Relaxed structures from a DFT study of the reaction PH3(g) → PH2* + H* (dissociative adsorption) at the two atoms of one dimer (bare Ge and bare Ge) on otherwise Cl-covered Ge(001)-2×1

They can include metastable forms and reference structures, such as a clean host or a free molecule. Learned potentials proposed many of the starting structures, and made any amorphous part.

A slab (Cl14Ge112H35P), relaxed in r2SCAN+rVV10 with the first 64 atoms held:
162
Lattice="16.001 0 0 0 16.001 0 0 0 25" pbc="T T F"
H 2 0.829 6
H 6 0.829 6
H 10.001 0.829 6
H 14.001 0.829 6
H 2 3.171 6
H 6 3.171 6
H 10.001 3.171 6
H 14.001 3.171 6
H 2 4.829 6
H 6 4.829 6
H 10.001 4.829 6
H 14.001 4.829 6
H 2 7.171 6
H 6 7.171 6
H 10.001 7.171 6
H 14.001 7.171 6
H 2 8.83 6
H 6 8.83 6
H 10.001 8.83 6
H 14.001 8.83 6
H 2 11.172 6
H 6 11.172 6
H 10.001 11.172 6
H 14.001 11.172 6
H 2 12.83 6
H 6 12.83 6
H 10.001 12.83 6
H 14.001 12.83 6
H 2 15.172 6
H 6 15.172 6
H 10.001 15.172 6
H 14.001 15.172 6
Ge 2 2 7
Ge 6 2 7
Ge 10.001 2 7
Ge 14.001 2 7
Ge 2 6 7
Ge 6 6 7
Ge 10.001 6 7
Ge 14.001 6 7
Ge 2 10.001 7
Ge 6 10.001 7
Ge 10.001 10.001 7
Ge 14.001 10.001 7
Ge 2 14.001 7
Ge 6 14.001 7
Ge 10.001 14.001 7
Ge 14.001 14.001 7
Ge 0 2 8.414
Ge 4 2 8.414
Ge 8.001 2 8.414
Ge 12.001 2 8.414
Ge 0 6 8.414
Ge 4 6 8.414
Ge 8.001 6 8.414
Ge 12.001 6 8.414
Ge 0 10.001 8.414
Ge 4 10.001 8.414
Ge 8.001 10.001 8.414
Ge 12.001 10.001 8.414
Ge 0 14.001 8.414
Ge 4 14.001 8.414
Ge 8.001 14.001 8.414
Ge 12.001 14.001 8.414
Ge 4.029 0 9.824
Ge 7.977 0 9.825
Ge 12.027 0 9.824
Ge 15.973 0 9.822
Ge 4.029 4.001 9.824
Ge 7.979 4.001 9.826
Ge 12.027 3.999 9.823
Ge 15.965 4.002 9.826
Ge 4.024 8 9.819
Ge 7.977 8.001 9.816
Ge 12.033 8 9.82
Ge 15.967 8.001 9.82
Ge 4.029 12 9.824
Ge 7.979 12 9.826
Ge 12.028 12.002 9.822
Ge 15.966 11.999 9.826
Ge 10.002 7.999 11.149
Ge 2 0 11.159
Ge 10.002 -0.001 11.169
Ge 1.998 3.998 11.156
Ge 10.005 4.004 11.169
Ge 1.995 8 11.153
Ge 1.998 12.003 11.156
Ge 10.006 11.998 11.168
Ge 6.003 0 11.31
Ge 14.001 0 11.31
Ge 6.006 4.002 11.311
Ge 13.992 4.011 11.319
Ge 6 8 11.294
Ge 14.003 8 11.313
Ge 6.005 12 11.31
Ge 13.992 11.989 11.319
Ge 1.999 2 12.536
Ge 10.006 2.001 12.544
Ge 1.991 6 12.529
Ge 10.033 6.011 12.536
Ge 1.992 10 12.529
Ge 10.037 9.99 12.53
Ge 1.998 14.001 12.536
Ge 10.005 13.999 12.545
Ge 6.004 2.001 12.768
Ge 13.995 2.001 12.763
Ge 6.006 6.013 12.76
Ge 13.952 6.009 12.782
Ge 6.005 9.989 12.757
Ge 13.953 9.991 12.781
Ge 6.004 14 12.768
Ge 13.994 13.999 12.763
Ge 8.111 9.982 14.048
Ge 0.085 2 14.077
Ge 3.912 1.998 14.078
Ge 8.091 2.003 14.089
Ge 11.916 2.012 14.093
Ge 0.068 5.995 14.059
Ge 3.909 5.997 14.068
Ge 8.108 6.022 14.059
Ge 11.886 6.169 14.138
Ge 11.886 9.832 14.137
Ge 0.068 10.005 14.059
Ge 3.91 10.004 14.069
Ge 0.084 14.001 14.076
Ge 3.912 14.003 14.078
Ge 8.089 14.001 14.09
Ge 11.916 13.988 14.094
Ge 8.971 8.006 15.243
Ge 0.736 -0.001 15.331
Ge 3.257 0 15.334
Ge 8.75 0.001 15.341
Ge 11.273 0 15.342
Ge 0.732 4.005 15.327
Ge 3.254 4.001 15.326
Ge 8.78 4.021 15.294
Ge 11.305 4.069 15.283
Ge 0.71 8 15.306
Ge 3.229 8.001 15.301
Ge 11.302 11.931 15.283
Ge 0.732 11.995 15.326
Ge 3.253 12.001 15.326
Ge 8.778 11.978 15.289
Ge 11.494 8.001 15.837
Cl 4.005 4.021 17.349
Cl 8.019 4.108 17.337
Cl 11.963 4.064 17.346
Cl 15.972 8 17.333
Cl 8.012 11.859 17.328
Cl 11.953 11.933 17.349
Cl 4.004 11.981 17.35
Cl 3.993 0.002 17.358
Cl 11.995 0 17.37
Cl 0.007 4.005 17.354
Cl 3.935 7.999 17.366
P 7.9 8.021 17.372
H 6.493 8.118 17.402
Cl 0.003 11.993 17.353
Cl 0.003 15.999 17.355
Cl 8.011 15.999 17.366
H 8.166 6.868 18.129
H 8.323 9.077 18.197
